Relaxed crystal structures

Pb2SnBr6 (R-3m), relaxed in vdW-DF-cx:
{"group": "R-3m", "cell": {"a": 4.345, "c": 57.364}, "sites": [["Pb", "6c", 0, 0, 0.444], ["Sn", "3a", 0, 0, 0], ["Br", "6c", 0, 0, 0.0808], ["Br", "6c", 0, 0, 0.1928], ["Br", "6c", 0, 0, 0.3046]]}

Rb2SnBr6 (Fm-3m), relaxed in vdW-DF-cx:
{"group": "Fm-3m", "cell": {"a": 10.646}, "sites": [["Rb", "8c", 0.25, 0.25, 0.25], ["Sn", "4a", 0, 0, 0], ["Br", "24e", 0.2468, 0, 0]]}

K2SnBr6 (Fm-3m), relaxed in vdW-DF-cx:
{"group": "Fm-3m", "cell": {"a": 10.553}, "sites": [["K", "8c", 0.25, 0.25, 0.25], ["Sn", "4a", 0, 0, 0], ["Br", "24e", 0.2485, 0, 0]]}

PtSnBr6 (R-3), relaxed in vdW-DF-cx:
{"group": "R-3", "cell": {"a": 6.545, "c": 18.557}, "sites": [["Pt", "3a", 0, 0, 0], ["Sn", "3b", 0, 0, 0.5], ["Br", "18f", 0.3301, 0.291, 0.0769]]}

PtSnBr8 (P2), relaxed in vdW-DF-cx:
{"group": "P2", "cell": {"a": 6.373, "b": 7.494, "c": 6.457, "beta": 107.15}, "sites": [["Pt", "1a", 0, 0, 0], ["Sn", "1b", 0, 0.2833, 0.5], ["Br", "2e", 0.7722, -0.0007, 0.2522], ["Br", "2e", 0.2413, 0.2375, 0.2265], ["Br", "2e", 0.2405, 0.7708, 0.2224], ["Br", "2e", 0.2792, 0.4987, 0.7236]]}

PtSnBr6Cl2 (P1), relaxed in vdW-DF-cx:
{"group": "P1", "cell": {"a": 6.491, "b": 7.41, "c": 6.435, "alpha": 89.48, "beta": 81.45, "gamma": 71.56}, "sites": [["Pt", "1a", 0, 0, 0], ["Sn", "1a", -0.01, 0.2866, 0.4994], ["Br", "1a", 0.7717, 0.0567, 0.3524], ["Br", "1a", 0.2259, 0.9398, 0.6472], ["Br", "1a", 0.2341, 0.1806, 0.1239], ["Br", "1a", 0.7494, 0.3048, 0.8784], ["Br", "1a", 0.2468, 0.7047, 0.1162], ["Br", "1a", 0.7662, 0.8279, 0.8875], ["Cl", "1a", 0.2466, 0.4189, 0.6019], ["Cl", "1a", 0.7267, 0.5584, 0.3975]]}

SnBr2 (Pnma), relaxed in vdW-DF-cx:
{"group": "Pnma", "cell": {"a": 8.11, "b": 4.514, "c": 9.678}, "sites": [["Sn", "4c", 0.2714, 0.25, 0.0758], ["Br", "4c", 0.8582, 0.25, 0.0829], ["Br", "4c", 0.4822, 0.25, 0.8419]]}

SnBr2 (Fm-3m), relaxed in vdW-DF-cx:
{"group": "Fm-3m", "cell": {"a": 7.206}, "sites": [["Sn", "4a", 0, 0, 0], ["Br", "8c", 0.25, 0.25, 0.25]]}

KRhSnBr6 (R3), relaxed in vdW-DF-cx:
{"group": "R3", "cell": {"a": 7.237, "c": 17.148}, "sites": [["Rh", "3a", 0, 0, 0], ["Sn", "3a", 0, 0, 0.2094], ["K", "3a", 0, 0, 0.7428], ["Br", "9b", 0.0985, 0.3127, 0.0865], ["Br", "9b", 0.3136, 0.2294, 0.9176]]}

NaRhSnBr6 (R3), relaxed in vdW-DF-cx:
{"group": "R3", "cell": {"a": 7.072, "c": 17.381}, "sites": [["Rh", "3a", 0, 0, 0], ["Sn", "3a", 0, 0, 0.2072], ["Na", "3a", 0, 0, 0.7081], ["Br", "9b", 0.0659, 0.3128, 0.0846], ["Br", "9b", 0.3176, 0.2404, 0.9182]]}

RbRhSnBr6 (R3), relaxed in vdW-DF-cx:
{"group": "R3", "cell": {"a": 7.285, "c": 17.302}, "sites": [["Rh", "3a", 0, 0, 0], ["Sn", "3a", 0, 0, 0.2073], ["Rb", "3a", 0, 0, 0.7438], ["Br", "9b", 0.1107, 0.312, 0.0866], ["Br", "9b", 0.3117, 0.2241, 0.9178]]}

TlRhSnBr6 (R3), relaxed in vdW-DF-cx:
{"group": "R3", "cell": {"a": 7.187, "c": 17.186}, "sites": [["Rh", "3a", 0, 0, 0], ["Sn", "3a", 0, 0, 0.209], ["Tl", "3a", 0, 0, 0.7446], ["Br", "9b", 0.1078, 0.316, 0.0862], ["Br", "9b", 0.3167, 0.2259, 0.9179]]}

Sn2RuBr6 (R-3), relaxed in vdW-DF-cx:
{"group": "R-3", "cell": {"a": 7.202, "c": 17.393}, "sites": [["Sn", "6c", 0, 0, 0.1978], ["Ru", "3a", 0, 0, 0], ["Br", "18f", 0.0159, 0.427, 0.7493]]}

TlSnIrBr6 (R3), relaxed in vdW-DF-cx:
{"group": "R3", "cell": {"a": 7.192, "c": 17.276}, "sites": [["Ir", "3a", 0, 0, 0], ["Sn", "3a", 0, 0, 0.2093], ["Tl", "3a", 0, 0, 0.7449], ["Br", "9b", 0.107, 0.3155, 0.0862], ["Br", "9b", 0.3175, 0.226, 0.918]]}

TlRhSnBr6 (P3), relaxed in vdW-DF-cx:
{"group": "P3", "cell": {"a": 7.075, "c": 5.997}, "sites": [["Rh", "1a", 0, 0, 0], ["Sn", "1b", "1/3", "2/3", 0.0944], ["Tl", "1c", "2/3", "1/3", 0.7968], ["Br", "3d", 0.3299, 0.2216, 0.2279], ["Br", "3d", 0.127, 0.3318, 0.7624]]}

TlRhSnBr6 (C2), relaxed in vdW-DF-cx:
{"group": "C2", "cell": {"a": 9.096, "b": 10.907, "c": 6.803, "beta": 130.24}, "sites": [["Rh", "2a", 0, 0, 0], ["Sn", "2b", 0, 0.6506, 0.5], ["Tl", "2b", 0, 0.257, 0.5], ["Br", "2a", 0, 0.2277, 0], ["Br", "2a", 0, 0.7714, 0], ["Br", "4c", 0.2969, -0.0016, 0.0585], ["Br", "4c", 0.7915, 1.0049, 0.526]]}

KRhSnBr6 (P1), relaxed in vdW-DF-cx:
{"group": "P1", "cell": {"a": 6.997, "b": 7.086, "c": 7.146, "alpha": 118.34, "beta": 118.46, "gamma": 90.69}, "sites": [["K", "1a", 0, 0, 0], ["Rh", "1a", 0.7394, 0.2686, 0.506], ["Sn", "1a", 0.5066, 0.3712, 0.8991], ["Br", "1a", 0.0286, 0.0667, 0.511], ["Br", "1a", 0.4473, 0.4627, 0.509], ["Br", "1a", 0.5047, 0.0251, 0.0337], ["Br", "1a", 0.54, 0.9947, 0.5318], ["Br", "1a", 0.9252, 0.5432, 0.479], ["Br", "1a", 0.9705, 0.5027, 0.9768]]}

TlRhSnBr6 (P1), relaxed in vdW-DF-cx:
{"group": "P1", "cell": {"a": 6.997, "b": 7.061, "c": 7.128, "alpha": 118.45, "beta": 118.55, "gamma": 91.08}, "sites": [["Tl", "1a", 0, 0, 0], ["Rh", "1a", 0.7412, 0.2702, 0.508], ["Sn", "1a", 0.5121, 0.3743, 0.9054], ["Br", "1a", 0.0268, 0.0654, 0.514], ["Br", "1a", 0.4546, 0.4694, 0.514], ["Br", "1a", 0.5034, 0.0251, 0.0325], ["Br", "1a", 0.5342, 0.9946, 0.5272], ["Br", "1a", 0.9325, 0.5447, 0.4832], ["Br", "1a", 0.9751, 0.506, 0.982]]}
